Relaxed structures from a DFT study of B on Si's site next to a vacancy of O in SiO2 (P3221)

They can include metastable forms, forms that only their symmetry keeps from distorting, and reference structures, such as a clean host or a free molecule. Many lattices were held, and may come from another functional. Learned potentials proposed many of the starting structures, and made any amorphous part.

A supercell with the defect (1 B, 47 O and 23 Si atoms, net moment 1 μB), relaxed in r2SCAN:
71
Lattice="0 -8.5203 -5.416 0 8.5203 -5.416 9.8384 0 -5.416" pbc="T T T"
O 8.09 0.619 -13.854
O 6.188 -1.115 -13.349
O 8.718 3.103 -13.274
Si 7.158 -0.004 -12.688
Si 9.695 -4.287 -12.625
Si 9.679 4.238 -12.647
O 8.758 -3.139 -11.994
O 6.259 1.152 -12.006
O 8.764 5.37 -11.956
O 3.26 -0.619 -11.473
O 8.114 -0.642 -11.55
O 5.705 3.665 -11.436
Si 8.685 -1.985 -10.867
Si 3.756 -2.013 -10.836
Si 6.224 2.263 -10.831
Si 8.661 6.515 -10.822
O 7.704 -5.986 -10.228
O 5.219 -1.794 -10.193
O 2.763 2.441 -10.177
O 7.696 2.494 -10.213
O 2.743 -2.508 -9.681
O 7.705 -2.456 -9.67
O 5.24 1.757 -9.651
O 7.58 6.048 -9.719
O 0.296 1.744 -9.639
Si 6.108 6.284 -9.104
Si 8.66 -6.519 -9.039
Si 1.301 -2.281 -9
Si 6.243 -2.254 -9.032
Si 3.773 1.957 -9.011
Si 8.688 1.998 -9.038
O 5.605 4.898 -8.452
O 0.797 -3.679 -8.375
O 5.779 -3.649 -8.372
O 3.289 0.561 -8.366
O 8.142 0.619 -8.405
O 6.273 -1.133 -7.86
O 8.746 3.103 -7.86
O 3.824 -5.291 -7.825
O 1.409 -1.185 -7.819
O 3.81 3.084 -7.849
Si 4.816 -4.188 -7.189
Si 2.396 -0.084 -7.177
Si 7.226 0.008 -7.224
Si 4.741 4.257 -7.249
O 1.346 -7.416 -6.56
O 3.967 -2.946 -6.588
O 3.803 5.389 -6.587
O 1.49 1.053 -6.485
O 6.284 1.13 -6.548
O 3.382 -0.718 -6.056
O 8.188 -0.623 -6.09
O 0.815 3.583 -6.122
O 5.729 3.663 -6.116
O 0.786 -4.908 -6.042
B 4.156 -1.82 -5.825
Si 1.296 -6.296 -5.397
Si 1.343 2.24 -5.403
Si 6.231 2.296 -5.424
O 0.308 -1.713 -4.815
O 5.089 -1.743 -4.835
O 2.77 2.569 -4.73
O 0.255 6.752 -4.706
O 0.314 1.763 -4.251
O 5.238 1.866 -4.222
Si 1.317 -2.265 -3.66
Si 3.78 2.093 -3.565
O 0.722 -3.629 -3.004
O 3.28 0.708 -2.913
O 1.435 -1.134 -2.494
Si 2.336 0.015 -1.806

A supercell with the defect (1 B, 47 O and 23 Si atoms, net moment 1 μB), relaxed in HSE06:
71
Lattice="0 -8.5203 -5.416 0 8.5203 -5.416 9.8384 0 -5.416" pbc="T T T"
O 8.1 0.634 -13.842
O 6.201 -1.102 -13.365
O 8.728 3.118 -13.287
Si 7.168 -0.003 -12.691
Si 9.702 -4.286 -12.626
Si 9.69 4.24 -12.649
O 8.767 -3.149 -11.984
O 6.27 1.139 -11.997
O 8.782 5.363 -11.945
O 8.119 -0.656 -11.563
O 3.267 -0.631 -11.487
O 5.702 3.646 -11.444
Si 8.681 -1.992 -10.867
Si 3.75 -2.02 -10.837
Si 6.218 2.252 -10.829
Si 8.658 6.51 -10.823
O 7.69 -5.984 -10.217
O 5.201 -1.799 -10.179
O 2.75 2.443 -10.167
O 7.68 2.492 -10.2
O 2.724 -2.504 -9.695
O 7.689 -2.458 -9.684
O 0.283 1.747 -9.654
O 5.224 1.749 -9.662
O 7.564 6.046 -9.737
Si 6.105 6.291 -9.107
Si 8.658 -6.51 -9.04
Si 1.294 -2.273 -8.999
Si 6.238 -2.25 -9.031
Si 3.768 1.962 -9.012
Si 8.684 2.005 -9.037
O 0.799 -3.666 -8.367
O 5.785 -3.637 -8.356
O 3.289 0.575 -8.352
O 8.15 0.632 -8.393
O 5.61 4.913 -8.441
O 6.283 -1.123 -7.872
O 3.818 3.096 -7.864
O 8.753 3.114 -7.87
O 3.831 -5.283 -7.837
O 1.417 -1.177 -7.825
Si 4.748 4.258 -7.25
Si 4.82 -4.191 -7.187
Si 2.401 -0.085 -7.174
Si 7.234 0.007 -7.225
O 1.359 -7.425 -6.551
O 3.973 -2.959 -6.572
O 3.809 5.377 -6.576
O 1.496 1.04 -6.471
O 6.294 1.119 -6.537
O 0.795 -4.918 -6.056
O 3.381 -0.735 -6.062
O 8.193 -0.635 -6.102
O 0.821 3.568 -6.136
O 5.733 3.65 -6.129
B 4.151 -1.832 -5.818
Si 1.295 -6.3 -5.399
Si 1.339 2.234 -5.403
Si 6.227 2.29 -5.426
O 0.292 -1.713 -4.802
O 5.073 -1.744 -4.825
O 2.756 2.569 -4.721
O 0.237 6.758 -4.689
O 0.299 1.767 -4.262
O 5.223 1.867 -4.236
Si 1.314 -2.257 -3.661
Si 3.776 2.098 -3.567
O 0.734 -3.616 -2.994
O 3.284 0.718 -2.908
O 1.444 -1.124 -2.505
Si 2.344 0.014 -1.809

A supercell with the defect (1 B, 47 O and 23 Si atoms, net moment 1 μB), relaxed in PBEsol:
71
Lattice="0 -8.5203 -5.416 0 8.5203 -5.416 9.8384 0 -5.416" pbc="T T T"
O 8.092 0.598 -13.87
O 6.177 -1.129 -13.335
O 8.709 3.089 -13.257
Si 7.153 -0.004 -12.689
Si 9.677 4.241 -12.651
Si 9.686 -4.286 -12.624
O 8.74 -3.124 -12.011
O 6.243 1.164 -12.024
O 8.751 5.39 -11.986
O 3.256 -0.593 -11.453
O 8.11 -0.62 -11.529
O 5.705 3.683 -11.415
Si 8.689 -1.979 -10.863
Si 3.758 -2.004 -10.836
Si 6.23 2.267 -10.829
Si 8.663 6.522 -10.827
O 7.727 -5.975 -10.244
O 5.238 -1.785 -10.211
O 2.786 2.46 -10.191
O 7.718 2.501 -10.228
O 2.762 -2.518 -9.664
O 7.723 -2.468 -9.651
O 7.595 6.032 -9.709
O 0.32 1.733 -9.624
O 5.261 1.744 -9.632
Si 6.111 6.274 -9.105
Si 8.669 -6.527 -9.039
Si 1.301 -2.289 -9.002
Si 6.244 -2.26 -9.03
Si 3.778 1.951 -9.009
Si 8.695 1.991 -9.036
O 5.603 4.874 -8.467
O 0.79 -3.701 -8.394
O 5.768 -3.668 -8.384
O 3.284 0.54 -8.384
O 8.143 0.595 -8.423
O 3.808 -5.312 -7.802
O 1.385 -1.197 -7.804
O 6.254 -1.143 -7.843
O 3.797 3.069 -7.827
O 8.729 3.087 -7.838
Si 4.805 -4.192 -7.183
Si 2.385 -0.085 -7.178
Si 7.218 0.011 -7.225
Si 4.733 4.258 -7.245
O 1.335 -7.394 -6.581
O 3.944 -2.942 -6.592
O 6.269 1.151 -6.569
O 3.783 5.407 -6.608
O 1.472 1.067 -6.501
O 8.181 -0.598 -6.07
O 0.815 3.61 -6.102
O 5.725 3.691 -6.091
O 0.787 -4.88 -6.023
O 3.372 -0.707 -6.04
B 4.148 -1.818 -5.824
Si 1.305 -6.283 -5.397
Si 1.351 2.251 -5.401
Si 6.238 2.306 -5.423
O 0.328 -1.701 -4.828
O 5.095 -1.74 -4.842
O 2.795 2.582 -4.748
O 0.273 6.762 -4.726
O 0.338 1.759 -4.229
O 5.263 1.855 -4.203
Si 1.331 -2.27 -3.664
Si 3.788 2.083 -3.565
O 0.73 -3.653 -3.028
O 3.278 0.679 -2.94
O 1.417 -1.15 -2.471
Si 2.328 0.016 -1.807

A supercell with the defect (1 B, 47 O and 23 Si atoms, net moment 1 μB), relaxed in RPBE:
71
Lattice="0 -8.5203 -5.416 0 8.5203 -5.416 9.8384 0 -5.416" pbc="T T T"
O 8.108 0.58 -13.872
O 6.182 -1.145 -13.32
O 8.709 3.083 -13.249
Si 7.159 -0.007 -12.681
Si 9.684 4.244 -12.655
Si 9.68 -4.283 -12.626
O 8.723 -3.113 -12.027
O 6.235 1.168 -12.033
O 8.748 5.414 -12.022
O 8.119 -0.602 -11.503
O 3.253 -0.573 -11.438
O 5.702 3.694 -11.406
Si 8.695 -1.979 -10.857
Si 3.763 -1.995 -10.839
Si 6.235 2.271 -10.829
Si 8.667 6.531 -10.839
O 7.742 -5.972 -10.249
O 5.256 -1.775 -10.229
O 2.805 2.473 -10.204
O 7.734 2.512 -10.241
O 2.78 -2.525 -9.653
O 7.603 6.018 -9.718
O 7.735 -2.486 -9.637
O 0.34 1.725 -9.619
O 5.277 1.734 -9.62
Si 6.116 6.265 -9.104
Si 8.681 -6.534 -9.038
Si 1.305 -2.293 -9.009
Si 6.245 -2.264 -9.029
Si 3.784 1.947 -9.008
Si 8.7 1.988 -9.037
O 5.61 4.853 -8.476
O 0.788 -3.715 -8.411
O 5.743 -3.67 -8.384
O 3.283 0.527 -8.391
O 8.144 0.582 -8.437
O 3.784 -5.326 -7.79
O 1.366 -1.201 -7.802
O 6.244 -1.146 -7.836
O 3.785 3.063 -7.815
O 8.716 3.081 -7.828
Si 4.78 -4.193 -7.172
Si 2.368 -0.082 -7.179
Si 7.211 0.018 -7.227
Si 4.728 4.26 -7.243
O 1.327 -7.378 -6.599
O 3.902 -2.952 -6.564
O 6.253 1.166 -6.582
O 3.77 5.424 -6.629
O 1.445 1.083 -6.524
O 8.179 -0.573 -6.058
O 0.81 3.636 -6.076
O 5.721 3.712 -6.071
O 0.791 -4.857 -6.014
O 3.351 -0.695 -6.021
B 4.124 -1.817 -5.804
Si 1.314 -6.272 -5.401
Si 1.352 2.258 -5.402
Si 6.242 2.314 -5.419
O 0.349 -1.712 -4.838
O 5.087 -1.728 -4.831
O 2.813 2.58 -4.765
O 0.288 6.769 -4.747
O 0.355 1.749 -4.215
O 5.278 1.847 -4.187
Si 1.35 -2.282 -3.662
Si 3.79 2.071 -3.565
O 0.765 -3.685 -3.039
O 3.278 0.653 -2.959
O 1.404 -1.164 -2.455
Si 2.321 0.015 -1.809
